Relaxed point defects in KBiO3 (R-3c)

Each is one defect in a periodic cell, named by the atoms that it adds and removes. Nearby atoms may have rearranged, and its site needn't be the most stable one. Unless it was free, the lattice is the bulk crystal's, which may come from another functional.

O in place of one Bi atom (Bi11K12O37, charge +2, atomic moments summing to 0.8 μB), loosely relaxed in r2SCAN:
60
Lattice="-8.5354 -4.9279 0 -8.5354 4.9279 0 0 3.2853 -12.2063" pbc="T T T"
Bi -14.216 4.878 -12.164
Bi -11.347 -0.048 -12.054
O -6.79 1.406 -11.118
O -9.117 3.189 -11.096
O -9.577 0.355 -10.963
O -14.77 3.23 -10.952
O -12.478 5.237 -11.017
O -6.847 5.274 -10.957
O -9.734 6.086 -11.012
O -12.589 1.212 -10.874
O -3.241 3.158 -10.913
K -8.604 -1.805 -9.894
K -11.368 3.211 -9.753
K -5.517 3.346 -9.759
K -8.263 1.858 -8.938
K -2.746 1.497 -8.712
K -14.35 1.783 -8.683
O -9.352 -0.311 -7.525
O -9.712 3.53 -7.511
O -6.648 4.451 -7.519
O -8.684 6.633 -7.55
O -11.997 1.672 -7.297
O -12.603 4.441 -7.345
O -8.175 -0.598 -7.219
O -6.145 1.649 -7.23
O -3.794 3.463 -7.147
Bi -8.501 4.944 -6.543
Bi -11.476 0.082 -6.069
Bi -11.267 3.308 -6.076
Bi -5.681 3.349 -6.018
Bi -5.474 0.128 -5.923
O -10.129 4.82 -5.16
O -9.177 -1.853 -5.119
O -7.105 -0.601 -5.041
O -10.55 1.603 -4.978
O -7.457 3.904 -4.997
O -13.159 -0.097 -4.896
O -4.264 -1.171 -4.707
O -5.128 1.798 -4.693
O -10.392 -1.251 -4.641
O -8.86 -2.884 -4.405
K -8.276 1.506 -3.615
K -14.5 1.852 -3.609
K -2.867 1.48 -3.347
K -8.577 4.735 -2.551
K -5.616 -0.026 -2.409
K -11.431 0.082 -2.446
O -10.116 2.016 -1.353
O -7.389 -3.105 -1.261
O -4.542 -2.11 -1.301
O -7.976 -0.027 -1.344
O -7.343 2.83 -1.277
O -10.328 -2.024 -1.214
O -13.671 -0.039 -1.218
O -2.272 0.012 -1.202
O -4.495 1.867 -1.13
Bi -8.525 -1.696 -0.175
Bi -11.354 3.22 -0.119
Bi -8.511 1.576 -0.006
Bi -5.674 3.23 -0.037

O in place of one Bi atom (Bi11K12O37, charge -2, atomic moments summing to 0.9 μB), loosely relaxed in r2SCAN:
60
Lattice="-8.5354 -4.9279 0 -8.5354 4.9279 0 0 3.2853 -12.2063" pbc="T T T"
Bi -8.534 4.928 -12.152
Bi -11.371 -0.003 -12.146
Bi -5.684 -0.02 -12.112
O -9.593 0.296 -11.032
O -12.526 1.369 -11.01
O -6.826 1.396 -11.029
O -14.857 3.219 -11.007
O -9.156 3.237 -11.025
O -3.457 3.245 -11.012
O -12.453 5.235 -10.973
O -6.755 5.201 -11.035
O -9.662 6.327 -11.023
K -5.665 3.271 -9.527
K -11.384 3.25 -9.425
K -8.543 -1.604 -9.32
K -14.332 1.598 -8.654
K -8.449 1.559 -8.677
K -2.792 1.781 -8.651
O -6.59 -1.133 -7.682
O -9.014 6.32 -7.703
O -9.941 -0.185 -7.644
O -6.251 1.721 -7.306
O -6.757 4.521 -7.346
O -3.745 -0.177 -7.177
O -9.654 3.353 -7.198
O -4.053 3.527 -7.237
O -12.215 1.734 -7.088
Bi -5.675 -0.068 -6.294
Bi -8.572 4.976 -6.335
Bi -11.292 -0.036 -6.191
Bi -5.721 3.291 -5.972
Bi -11.355 3.28 -5.916
O -8.214 -1.814 -5.356
O -7.925 -3.13 -4.864
O -7.468 3.848 -4.85
O -10.167 4.738 -4.893
O -4.557 -1.192 -4.792
O -7.337 -0.892 -4.758
O -13.021 -0.416 -4.783
O -5.527 1.494 -4.767
O -10.792 1.628 -4.768
O -10.348 -1.187 -4.727
K -8.382 1.485 -3.776
K -3.008 1.696 -3.693
K -14.138 1.627 -3.588
K -5.658 -0.067 -2.558
K -11.351 0.028 -2.6
K -8.59 4.941 -2.643
O -10.281 -2.001 -1.259
O -7.962 0.038 -1.259
O -2.306 0.032 -1.253
O -7.431 2.937 -1.257
O -7.347 -3.004 -1.236
O -4.575 -2.026 -1.218
O -13.623 0.037 -1.219
O -10.203 1.947 -1.241
O -4.523 1.928 -1.239
Bi -8.532 -1.651 -0.113
Bi -11.37 3.276 -0.076
Bi -5.688 3.275 -0.097

K in place of one O atom (Bi12K13O35, charge +1), relaxed in r2SCAN:
60
Lattice="-8.5354 -4.9279 0 -8.5354 4.9279 0 0 3.2853 -12.2063" pbc="T T T"
Bi -14.272 4.848 -12.141
Bi -8.549 4.972 -12.064
O -9.164 3.107 -11.153
O -7.187 1.094 -11.025
O -14.862 3.211 -10.97
O -3.37 3.203 -10.963
O -12.601 1.368 -10.933
O -6.806 5.209 -10.913
O -12.65 5.368 -10.903
O -9.778 6.203 -10.887
K -5.742 3.045 -9.809
K -11.405 3.445 -9.706
K -8.49 -1.701 -9.629
K -11.378 0.024 -9.163
K -14.279 1.701 -8.654
K -2.873 1.562 -8.624
K -8.401 1.759 -8.603
O -6.879 -1.261 -7.376
O -6.138 1.696 -7.388
O -0.548 1.733 -7.359
O -9.716 3.626 -7.38
O -12.478 4.523 -7.365
O -6.754 4.554 -7.39
O -9.617 -0.261 -7.26
O -3.92 3.613 -7.251
O -11.952 1.654 -7.241
Bi -5.654 0.01 -6.204
Bi -8.5 4.947 -6.239
Bi -8.488 -1.619 -6.019
Bi -11.34 0.023 -6.001
Bi -11.35 3.31 -6.019
Bi -5.661 3.291 -6.04
O -4.561 -1.285 -4.893
O -7.312 -0.287 -4.882
O -16.414 1.601 -4.939
O -5.078 1.612 -4.906
O -7.44 3.606 -4.945
O -10.177 4.685 -4.935
O -10.196 -1.284 -4.805
O -13.051 -0.332 -4.804
O -10.766 1.667 -4.796
K -2.814 1.665 -3.559
K -14.186 1.664 -3.528
K -8.452 1.655 -3.468
K -5.462 0.011 -2.638
K -8.569 4.914 -2.641
K -11.431 0.034 -2.542
O -10.049 -1.937 -1.498
O -7.281 -2.993 -1.387
O -2.379 -0.088 -1.339
O -4.644 -2.039 -1.2
O -13.645 -0.012 -1.19
O -7.681 0.234 -1.238
O -4.45 1.982 -1.227
O -10.232 1.872 -1.138
O -7.484 3.041 -1.108
Bi -8.381 -1.501 -0.43
Bi -11.266 -3.271 -0.051
Bi -11.439 3.264 -0.061
Bi -5.675 3.24 -0.026

K in place of one O atom (Bi12K13O35, charge -1), loosely relaxed in r2SCAN:
60
Lattice="-8.5354 -4.9279 0 -8.5354 4.9279 0 0 3.2853 -12.2063" pbc="T T T"
Bi -14.239 4.877 -12.122
Bi -8.529 4.977 -12.033
O -12.562 1.395 -10.953
O -14.815 3.21 -10.962
O -3.465 3.167 -11.002
O -12.505 5.261 -10.966
O -9.704 6.378 -10.958
O -7.003 1.09 -10.906
O -9.107 3.285 -10.933
O -6.767 5.27 -10.897
K -5.781 3.121 -9.786
K -8.423 -1.616 -9.631
K -11.412 3.389 -9.643
K -11.383 -0.02 -9.219
K -2.875 1.551 -8.699
K -14.274 1.689 -8.676
K -8.394 1.787 -8.632
O -6.864 -1.288 -7.371
O -6.152 1.686 -7.392
O -0.564 1.732 -7.378
O -9.726 3.607 -7.367
O -6.766 4.551 -7.404
O -9.612 -0.251 -7.296
O -11.957 1.658 -7.267
O -3.932 3.603 -7.281
O -12.469 4.553 -7.345
Bi -5.667 0.007 -6.198
Bi -8.512 4.945 -6.244
Bi -8.503 -1.624 -6.033
Bi -11.348 0.017 -6.031
Bi -11.361 3.307 -6.006
Bi -5.674 3.287 -6.045
O -16.4 1.601 -4.955
O -4.588 -1.301 -4.883
O -7.348 -0.267 -4.896
O -5.111 1.603 -4.895
O -7.459 3.6 -4.944
O -10.185 4.684 -4.925
O -10.23 -1.317 -4.838
O -13.06 -0.325 -4.824
O -10.767 1.653 -4.803
K -2.879 1.634 -3.573
K -14.189 1.646 -3.491
K -8.467 1.661 -3.421
K -5.583 -0.023 -2.583
K -8.548 4.975 -2.614
K -11.4 0.029 -2.547
O -10.143 -2.031 -1.638
O -2.37 -0.099 -1.4
O -7.24 -2.989 -1.325
O -4.604 -2.033 -1.219
O -13.611 -0.003 -1.19
O -7.8 0.166 -1.173
O -4.494 1.95 -1.238
O -10.21 1.871 -1.139
O -7.452 3.015 -1.132
Bi -8.515 -1.585 -0.278
Bi -11.258 -3.275 -0.127
Bi -11.409 3.272 -0.087
Bi -5.654 3.261 -0.03

K in place of one O atom (Bi12K13O35, charge +2, atomic moments summing to 0.8 μB), loosely relaxed in r2SCAN:
60
Lattice="-8.5354 -4.9279 0 -8.5354 4.9279 0 0 3.2853 -12.2063" pbc="T T T"
Bi -14.249 4.876 -12.101
Bi -8.553 4.982 -12.066
O -12.534 1.358 -11.069
O -9.124 3.139 -11.087
O -3.354 3.254 -11.001
O -6.773 5.23 -10.96
O -7.141 1.1 -10.949
O -14.793 3.211 -10.939
O -12.613 5.392 -10.879
O -9.77 6.238 -10.9
K -5.74 3.093 -9.728
K -11.39 3.445 -9.668
K -8.437 -1.732 -9.576
K -11.309 0.06 -9.193
K -2.863 1.571 -8.572
K -14.24 1.693 -8.612
K -8.388 1.737 -8.522
O -6.873 -1.269 -7.38
O -6.1 1.696 -7.405
O -0.534 1.727 -7.353
O -9.712 3.634 -7.384
O -12.471 4.507 -7.376
O -6.749 4.547 -7.397
O -9.614 -0.29 -7.262
O -11.914 1.65 -7.259
O -3.923 3.646 -7.282
Bi -5.646 0.003 -6.222
Bi -8.491 4.942 -6.241
Bi -8.478 -1.626 -6.012
Bi -11.33 0.017 -6.006
Bi -11.342 3.303 -6.021
Bi -5.648 3.288 -6.046
O -4.56 -1.295 -4.906
O -7.31 -0.278 -4.898
O -16.412 1.596 -4.928
O -5.082 1.602 -4.918
O -7.422 3.612 -4.947
O -10.163 4.666 -4.931
O -10.179 -1.277 -4.789
O -13.027 -0.36 -4.799
O -10.78 1.657 -4.791
K -2.834 1.647 -3.646
K -14.167 1.644 -3.539
K -8.464 1.675 -3.503
K -5.572 -0.049 -2.718
K -8.555 4.963 -2.682
K -11.398 -0.023 -2.552
O -2.393 -0.104 -1.383
O -4.628 1.985 -1.352
O -7.289 -2.97 -1.328
O -10.115 -2.03 -1.26
O -4.657 -1.989 -1.159
O -13.645 0.035 -1.195
O -7.758 0.222 -1.246
O -10.249 1.841 -1.13
O -7.555 3.089 -1.115
Bi -8.357 -1.497 -0.325
Bi -2.956 1.591 -0.188
Bi -11.421 3.236 -0.063
Bi -5.738 3.291 -0.082

K in place of one Bi atom (Bi11K13O36, charge -4), relaxed in r2SCAN:
60
Lattice="-8.5354 -4.9279 0 -8.5354 4.9279 0 0 3.2853 -12.2063" pbc="T T T"
Bi -11.371 0.016 -12.103
Bi -5.704 0 -12.103
Bi -8.541 4.922 -12.112
O -9.591 0.3 -10.995
O -6.837 1.4 -10.999
O -14.851 3.244 -10.962
O -9.159 3.24 -10.982
O -3.473 3.247 -11.005
O -12.456 5.236 -10.989
O -6.784 5.24 -10.964
O -9.681 6.34 -11.021
O -12.53 1.374 -10.947
K -5.691 3.291 -9.517
K -8.544 -1.652 -9.37
K -11.383 3.289 -9.397
K -8.417 1.54 -8.572
K -14.377 1.592 -8.558
K -2.824 1.799 -8.577
O -6.569 -1.075 -7.674
O -10 -0.214 -7.668
O -9.048 6.214 -7.671
O -6.147 1.734 -7.375
O -4.114 3.669 -7.374
O -6.806 4.466 -7.368
O -3.753 -0.201 -7.231
O -12.176 1.777 -7.228
O -9.678 3.347 -7.222
Bi -11.421 0.027 -6.226
Bi -5.643 0.03 -6.225
Bi -8.537 4.874 -6.218
K -8.531 -1.654 -6.081
Bi -11.384 3.285 -5.955
Bi -5.691 3.289 -6
O -13.248 -0.111 -4.955
O -4.838 1.677 -4.965
O -7.51 3.347 -4.963
O -4.552 -1.253 -4.826
O -10.597 -1.143 -4.772
O -7.072 -0.092 -4.779
O -16.458 1.232 -4.766
O -10.877 1.62 -4.82
O -10.198 4.56 -4.818
K -8.63 1.45 -3.606
K -2.633 1.667 -3.6
K -14.341 1.811 -3.604
K -11.545 0.055 -2.704
K -5.557 0.125 -2.706
K -8.506 4.762 -2.689
O -7.409 -3.048 -1.189
O -4.625 -1.961 -1.207
O -10.319 -1.913 -1.193
O -13.671 0.044 -1.194
O -7.891 0.037 -1.195
O -2.249 0.058 -1.216
O -10.231 1.902 -1.213
O -4.51 1.964 -1.188
O -7.417 2.904 -1.207
Bi -8.537 -1.64 -0.08
Bi -11.387 3.287 -0.085
Bi -5.692 3.286 -0.032

K in place of one Bi atom (Bi11K13O36, charge -2, atomic moments summing to 1.7 μB), loosely relaxed in r2SCAN:
60
Lattice="-8.5354 -4.9279 0 -8.5354 4.9279 0 0 3.2853 -12.2063" pbc="T T T"
Bi -11.379 0.003 -12.127
Bi -5.703 -0.008 -12.097
Bi -8.552 4.921 -12.109
O -9.606 0.294 -11.007
O -12.544 1.361 -10.982
O -6.85 1.376 -10.995
O -14.862 3.23 -10.98
O -9.152 3.232 -10.981
O -3.457 3.249 -11.002
O -12.466 5.239 -10.974
O -6.785 5.238 -10.99
O -9.684 6.332 -11.007
K -5.678 3.296 -9.59
K -8.544 -1.65 -9.394
K -11.385 3.245 -9.436
K -8.416 1.481 -8.622
K -14.325 1.56 -8.6
K -2.815 1.848 -8.64
O -6.574 -1.117 -7.681
O -9.074 6.312 -7.588
O -9.9 -0.25 -7.524
O -6.1 1.77 -7.45
O -6.866 4.43 -7.444
O -4.083 3.662 -7.339
O -12.186 1.728 -7.156
O -9.705 3.237 -7.219
O -12.187 4.75 -7.241
Bi -5.576 0.045 -6.396
Bi -8.623 4.809 -6.354
Bi -11.353 -0.025 -6.159
Bi -5.705 3.333 -6.052
K -8.407 -1.66 -5.93
Bi -11.419 3.239 -5.929
O -4.657 -1.201 -4.896
O -13.201 -0.223 -4.906
O -7.09 0.271 -4.905
O -5.121 1.624 -4.913
O -7.505 3.593 -4.926
O -10.188 4.601 -4.877
O -16.222 1.118 -4.834
O -10.535 -1.199 -4.692
O -10.971 1.631 -4.702
K -2.847 1.619 -3.6
K -14.066 1.714 -3.512
K -8.682 1.687 -3.521
K -11.455 -0.028 -2.592
K -5.67 0.061 -2.647
K -8.539 4.885 -2.607
O -7.373 -3 -1.218
O -10.29 -1.983 -1.227
O -4.619 -1.963 -1.192
O -13.671 0.045 -1.205
O -7.946 0.039 -1.212
O -2.285 0.035 -1.232
O -10.241 1.906 -1.199
O -4.526 1.957 -1.22
O -7.449 2.923 -1.216
Bi -8.541 -1.648 -0.081
Bi -11.389 3.281 -0.07
Bi -5.704 3.284 -0.063

K in place of one Bi atom (Bi11K13O36, charge -3, atomic moments summing to 0.8 μB), loosely relaxed in r2SCAN:
60
Lattice="-8.5354 -4.9279 0 -8.5354 4.9279 0 0 3.2853 -12.2063" pbc="T T T"
Bi -11.371 0.011 -12.108
Bi -5.702 -0.002 -12.104
Bi -8.541 4.921 -12.112
O -9.595 0.298 -10.996
O -12.532 1.37 -10.959
O -6.84 1.389 -10.997
O -14.851 3.24 -10.972
O -9.153 3.239 -10.981
O -3.465 3.248 -11.002
O -12.459 5.24 -10.987
O -6.784 5.244 -10.971
O -9.681 6.334 -11.017
K -5.693 3.293 -9.537
K -8.537 -1.657 -9.375
K -11.384 3.287 -9.415
K -8.421 1.535 -8.59
K -14.355 1.59 -8.573
K -2.832 1.801 -8.591
O -6.577 -1.091 -7.662
O -9.976 -0.225 -7.616
O -9.067 6.24 -7.625
O -6.147 1.738 -7.394
O -4.111 3.682 -7.38
O -6.816 4.468 -7.379
O -3.74 -0.203 -7.242
O -12.159 1.768 -7.231
O -9.682 3.336 -7.23
Bi -5.631 0.032 -6.261
Bi -11.436 0.028 -6.204
Bi -8.547 4.849 -6.232
K -8.517 -1.655 -6.049
Bi -11.387 3.286 -5.955
Bi -5.693 3.288 -6.018
O -4.877 1.664 -4.967
O -13.243 -0.138 -4.944
O -7.501 3.391 -4.948
O -10.607 -1.168 -4.776
O -4.574 -1.249 -4.845
O -7.094 -0.021 -4.807
O -16.405 1.226 -4.787
O -10.891 1.62 -4.81
O -10.188 4.566 -4.823
K -8.645 1.514 -3.577
K -2.683 1.65 -3.588
K -14.279 1.78 -3.573
K -11.519 0.03 -2.679
K -5.591 0.11 -2.69
K -8.5 4.798 -2.667
O -7.398 -3.033 -1.195
O -4.62 -1.961 -1.202
O -10.309 -1.929 -1.197
O -13.672 0.044 -1.199
O -7.906 0.037 -1.197
O -2.253 0.052 -1.215
O -10.233 1.905 -1.206
O -4.51 1.962 -1.194
O -7.422 2.907 -1.211
Bi -8.536 -1.642 -0.077
Bi -11.386 3.288 -0.08
Bi -5.693 3.285 -0.042

K in place of one Bi atom (Bi11K13O36, charge -1, atomic moments summing to 2.5 μB), loosely relaxed in r2SCAN:
60
Lattice="-8.5354 -4.9279 0 -8.5354 4.9279 0 0 3.2853 -12.2063" pbc="T T T"
Bi -11.372 0.005 -12.114
Bi -5.692 -0.004 -12.116
Bi -8.547 4.929 -12.116
O -9.6 0.31 -11.001
O -12.532 1.377 -10.987
O -6.85 1.367 -11.008
O -14.861 3.239 -11.001
O -9.135 3.235 -10.988
O -3.441 3.254 -10.985
O -6.78 5.244 -11.001
O -12.475 5.255 -10.968
O -9.685 6.31 -10.989
K -5.697 3.282 -9.643
K -11.379 3.287 -9.487
K -8.543 -1.648 -9.391
K -8.41 1.53 -8.666
K -14.389 1.591 -8.661
K -2.82 1.807 -8.655
O -6.689 -1.209 -7.495
O -9.825 -0.253 -7.492
O -4.134 3.726 -7.451
O -9.095 6.396 -7.491
O -6.101 1.72 -7.442
O -6.845 4.428 -7.443
O -3.692 -0.175 -7.229
O -12.232 1.824 -7.232
O -9.692 3.287 -7.232
Bi -11.421 0.083 -6.355
Bi -5.601 -0.002 -6.348
Bi -8.587 4.851 -6.348
Bi -5.691 3.29 -6.088
Bi -11.384 3.287 -5.94
K -8.535 -1.644 -5.711
O -10.93 -1.347 -4.851
O -13.045 -0.332 -4.895
O -10.867 1.56 -4.854
O -5.143 1.614 -4.895
O -7.415 3.651 -4.893
O -4.6 -1.219 -4.848
O -7.087 0.277 -4.84
O -16.135 1.065 -4.838
O -10.14 4.585 -4.845
K -2.94 1.465 -3.494
K -14.019 1.646 -3.495
K -8.643 1.823 -3.495
K -11.386 -0.025 -2.579
K -5.71 0.027 -2.57
K -8.506 4.934 -2.563
O -7.343 -2.958 -1.252
O -10.272 -2.013 -1.249
O -4.591 -1.973 -1.203
O -13.642 0.042 -1.216
O -7.997 0.048 -1.245
O -2.264 0.035 -1.211
O -10.233 1.932 -1.207
O -4.521 1.936 -1.206
O -7.437 2.931 -1.223
Bi -8.536 -1.645 -0.09
Bi -11.381 3.287 -0.058
Bi -5.692 3.286 -0.073

Bi in place of one O atom (Bi13K12O35, charge +3), loosely relaxed in r2SCAN:
60
Lattice="-8.5354 -4.9279 0 -8.5354 4.9279 0 0 3.2853 -12.2063" pbc="T T T"
Bi -2.855 1.639 -12.178
Bi -14.208 4.85 -12.093
Bi -8.538 4.946 -12.135
Bi -5.684 6.51 -12.098
O -9.202 3.044 -11.353
O -7.181 1.092 -11.093
O -14.797 3.224 -10.879
O -6.849 5.17 -10.892
O -4.137 0.588 -10.802
O -9.794 6.057 -10.844
O -3.082 3.317 -10.693
O -12.685 1.176 -10.554
K -5.719 2.992 -9.923
K -11.348 3.507 -9.8
K -8.534 -1.774 -9.71
Bi -11.487 0.024 -9.147
K -8.381 1.746 -8.677
K -2.871 1.504 -8.539
K -14.396 1.779 -8.541
O -3.942 3.827 -7.566
O -6.975 -1.132 -7.47
O -6.072 1.71 -7.514
O -12.552 4.424 -7.472
O -6.812 4.538 -7.468
O -9.715 -0.308 -7.361
O -11.895 1.59 -7.38
O -0.533 1.744 -7.395
O -9.734 3.626 -7.421
Bi -5.676 0.018 -6.278
Bi -8.531 4.958 -6.268
Bi -5.738 3.285 -6.157
Bi -8.481 -1.617 -6.064
Bi -11.372 3.333 -6.093
Bi -11.327 0.039 -6.014
O -4.59 -1.293 -4.973
O -13.069 -0.384 -4.958
O -16.39 1.61 -4.989
O -5.029 1.643 -5.044
O -7.461 3.601 -5.007
O -10.224 4.713 -4.992
O -10.2 -1.275 -4.854
O -7.327 -0.25 -4.944
O -10.832 1.695 -4.847
K -14.129 1.638 -3.565
K -2.821 1.685 -3.6
K -8.467 1.685 -3.523
K -5.371 0.05 -2.669
K -8.591 4.908 -2.654
K -11.335 0.036 -2.526
O -9.915 -2.071 -1.632
O -7.152 -3.066 -1.424
O -7.628 0.257 -1.347
O -2.352 -0.037 -1.206
O -10.202 1.987 -1.192
O -4.591 -1.981 -1.125
O -4.432 2.003 -1.069
O -7.437 3.095 -1.059
O -13.391 -0.057 -0.956
Bi -8.265 -1.517 -0.569
Bi -11.135 -3.177 -0.083

Bi in place of one O atom (Bi13K12O35, charge +5), loosely relaxed in r2SCAN:
60
Lattice="-8.5354 -4.9279 0 -8.5354 4.9279 0 0 3.2853 -12.2063" pbc="T T T"
Bi -11.377 6.485 -12.185
Bi -8.531 4.959 -12.084
Bi -5.68 -0.03 -12.045
O -9.04 3.137 -11.041
O -6.727 5.206 -10.998
O -7.154 1.01 -10.881
O -12.473 1.182 -10.948
O -14.664 3.204 -10.871
O -9.746 6.168 -10.856
O -4.084 0.554 -10.785
O -3.06 3.39 -10.798
K -5.727 3.047 -9.821
K -8.436 -1.691 -9.709
K -11.357 3.477 -9.75
Bi -11.352 0.081 -8.942
K -14.382 1.732 -8.573
K -2.857 1.497 -8.51
K -8.338 1.785 -8.517
O -6.972 -1.157 -7.483
O -5.999 1.713 -7.515
O -3.901 3.833 -7.541
O -12.546 4.405 -7.474
O -9.773 -0.297 -7.385
O -11.884 1.561 -7.385
O -0.52 1.742 -7.386
O -9.755 3.643 -7.398
O -6.799 4.518 -7.436
Bi -5.674 0.005 -6.296
Bi -8.528 4.951 -6.244
Bi -8.452 -1.65 -6.056
Bi -5.758 3.257 -6.105
Bi -11.376 3.364 -6.061
Bi -11.345 0.025 -5.928
O -4.619 -1.318 -4.979
O -7.366 -0.211 -4.989
O -16.379 1.599 -4.963
O -5.062 1.607 -5.015
O -7.482 3.585 -4.982
O -10.216 4.712 -4.957
O -13.073 -0.433 -4.896
O -10.165 -1.289 -4.842
O -10.868 1.704 -4.825
K -2.875 1.653 -3.635
K -14.129 1.615 -3.512
K -8.53 1.701 -3.504
K -5.649 -0.048 -2.762
K -8.558 4.989 -2.686
K -11.311 -0.113 -2.46
O -7.262 -2.959 -1.291
O -7.862 0.174 -1.295
O -4.644 2.016 -1.338
O -2.365 -0.069 -1.249
O -13.57 0.057 -1.131
O -10.26 1.848 -1.11
O -7.56 3.111 -1.104
O -10.173 -2.141 -0.952
O -4.658 -1.865 -1.035
Bi -8.314 -1.519 -0.247
Bi -3.061 1.53 -0.15
Bi -5.763 3.324 -0.063

Bi in place of one O atom (Bi13K12O35, charge +7), loosely relaxed in r2SCAN:
60
Lattice="-8.5354 -4.9279 0 -8.5354 4.9279 0 0 3.2853 -12.2063" pbc="T T T"
Bi -14.189 4.889 -12.105
Bi -8.477 4.898 -12.102
O -9.028 3.104 -11.076
O -6.696 5.255 -10.974
O -9.779 6.134 -10.986
O -4.096 0.761 -10.888
O -7.087 1.017 -10.926
O -14.529 3.211 -10.864
O -12.22 1.184 -10.669
O -2.474 3.707 -10.515
K -8.411 -1.698 -9.771
K -5.746 3.022 -9.794
K -11.368 3.621 -9.756
Bi -11.513 0.119 -8.965
K -2.786 1.549 -8.551
K -14.503 1.752 -8.553
K -8.345 1.819 -8.565
O -9.896 -0.209 -7.678
O -3.981 3.83 -7.63
O -7.027 -1.058 -7.523
O -11.977 1.603 -7.533
O -6.028 1.736 -7.49
O -12.547 4.484 -7.485
O -0.455 1.752 -7.414
O -9.777 3.663 -7.412
O -6.817 4.505 -7.408
Bi -5.683 0.029 -6.303
Bi -8.543 4.946 -6.242
Bi -11.389 3.437 -6.078
Bi -8.38 -1.694 -6.049
Bi -11.381 0.052 -6.045
Bi -5.825 3.241 -6.05
O -10.169 -1.265 -5.031
O -13.05 -0.444 -4.954
O -7.327 -0.278 -4.952
O -5.098 1.602 -4.972
O -10.853 1.71 -4.962
O -13.181 3.573 -5.03
O -10.244 4.759 -4.964
O -16.406 1.572 -4.939
O -7.529 3.598 -4.937
K -2.855 1.73 -3.652
K -14.159 1.579 -3.574
K -8.511 1.629 -3.542
K -5.521 -0.059 -2.759
K -8.596 4.967 -2.709
K -11.354 -0.134 -2.604
O -7.252 -3.017 -1.313
O -4.547 -2.131 -1.299
O -7.687 0.158 -1.265
O -13.541 -0.001 -1.165
O -10.14 1.691 -1.241
O -2.392 -0.083 -1.135
O -4.589 1.946 -1.089
O -7.585 3.092 -1.13
O -10.134 -2.122 -1.008
Bi -8.253 -1.532 -0.284
Bi -11.323 3.006 -0.216
Bi -5.829 3.348 -0.103
Bi -2.894 1.576 -0.039

Bi in place of one O atom (Bi13K12O35, charge +4, atomic moments summing to 0.8 μB), loosely relaxed in r2SCAN:
60
Lattice="-8.5354 -4.9279 0 -8.5354 4.9279 0 0 3.2853 -12.2063" pbc="T T T"
Bi -11.396 6.512 -12.172
Bi -5.738 6.551 -12.174
Bi -14.226 4.866 -12.072
Bi -8.547 4.954 -12.06
O -9.1 3.089 -11.125
O -7.182 1.021 -10.963
O -14.708 3.211 -10.856
O -6.798 5.211 -10.897
O -4.127 0.568 -10.788
O -12.556 1.179 -10.75
O -9.781 6.132 -10.822
O -3.094 3.35 -10.732
K -5.738 3.015 -9.864
K -11.367 3.505 -9.751
K -8.467 -1.72 -9.698
Bi -11.403 0.058 -9.052
K -14.383 1.733 -8.56
K -8.368 1.781 -8.583
K -2.872 1.511 -8.517
O -3.932 3.848 -7.574
O -6.965 -1.168 -7.46
O -6.039 1.706 -7.503
O -12.548 4.426 -7.454
O -9.749 -0.316 -7.379
O -11.88 1.579 -7.394
O -0.533 1.737 -7.38
O -9.751 3.637 -7.394
O -6.821 4.52 -7.439
Bi -5.681 0.005 -6.274
Bi -8.54 4.954 -6.238
Bi -8.476 -1.635 -6.056
Bi -11.38 3.347 -6.066
Bi -5.762 3.266 -6.119
Bi -11.344 0.03 -5.983
O -4.616 -1.322 -4.969
O -7.363 -0.224 -4.963
O -16.404 1.606 -4.958
O -5.052 1.623 -5.016
O -7.48 3.591 -4.977
O -10.23 4.708 -4.956
O -10.2 -1.288 -4.853
O -13.08 -0.402 -4.939
O -10.851 1.691 -4.839
K -2.858 1.672 -3.592
K -14.154 1.612 -3.526
K -8.505 1.689 -3.477
K -5.527 -0.02 -2.711
K -8.575 4.946 -2.652
K -11.371 -0.001 -2.519
O -7.229 -2.99 -1.354
O -10.076 -2.027 -1.292
O -7.727 0.232 -1.27
O -2.373 -0.089 -1.228
O -4.573 1.972 -1.175
O -4.63 -1.954 -1.088
O -13.539 -0.015 -1.076
O -10.253 1.864 -1.098
O -7.53 3.105 -1.045
Bi -8.298 -1.507 -0.37
Bi -2.84 1.638 -0.092

Bi in place of one O atom (Bi13K12O35, charge +6, atomic moments summing to 0.9 μB), loosely relaxed in r2SCAN:
60
Lattice="-8.5354 -4.9279 0 -8.5354 4.9279 0 0 3.2853 -12.2063" pbc="T T T"
Bi -14.198 4.882 -12.096
Bi -8.468 4.914 -12.101
O -9.057 3.105 -11.097
O -4.099 0.717 -10.854
O -7.102 1.031 -10.932
O -12.403 1.191 -10.866
O -14.596 3.224 -10.854
O -6.708 5.217 -10.949
O -9.77 6.116 -10.939
O -2.662 3.614 -10.618
K -8.461 -1.679 -9.788
K -5.688 3.017 -9.818
K -11.373 3.584 -9.761
Bi -11.458 0.156 -8.965
K -14.48 1.747 -8.557
K -8.33 1.802 -8.559
K -2.808 1.565 -8.537
O -3.95 3.863 -7.576
O -7.001 -1.071 -7.544
O -9.842 -0.245 -7.537
O -6.004 1.738 -7.515
O -12.523 4.488 -7.478
O -11.973 1.627 -7.395
O -0.462 1.746 -7.445
O -9.762 3.652 -7.416
O -6.808 4.507 -7.443
Bi -5.674 0.029 -6.319
Bi -8.527 4.952 -6.263
Bi -8.418 -1.66 -6.101
Bi -5.775 3.262 -6.093
Bi -11.378 3.406 -6.075
Bi -11.359 0.05 -5.984
O -10.158 -1.284 -4.961
O -7.348 -0.245 -5
O -16.39 1.602 -4.99
O -5.085 1.609 -5.002
O -13.175 3.583 -5.026
O -7.488 3.611 -4.968
O -10.221 4.745 -4.973
O -13.043 -0.45 -4.909
O -10.835 1.714 -4.886
K -2.86 1.702 -3.657
K -14.156 1.584 -3.57
K -8.478 1.661 -3.535
K -5.554 -0.076 -2.785
K -8.56 4.95 -2.712
K -11.335 -0.12 -2.553
O -7.251 -3.005 -1.322
O -7.715 0.157 -1.28
O -4.559 -2.08 -1.241
O -2.379 -0.098 -1.19
O -10.146 1.752 -1.216
O -4.62 1.938 -1.212
O -13.518 -0.002 -1.118
O -7.529 3.104 -1.086
O -10.141 -2.152 -1.024
Bi -8.277 -1.534 -0.293
Bi -11.325 3.053 -0.15
Bi -2.961 1.554 -0.101
Bi -5.751 3.315 -0.033
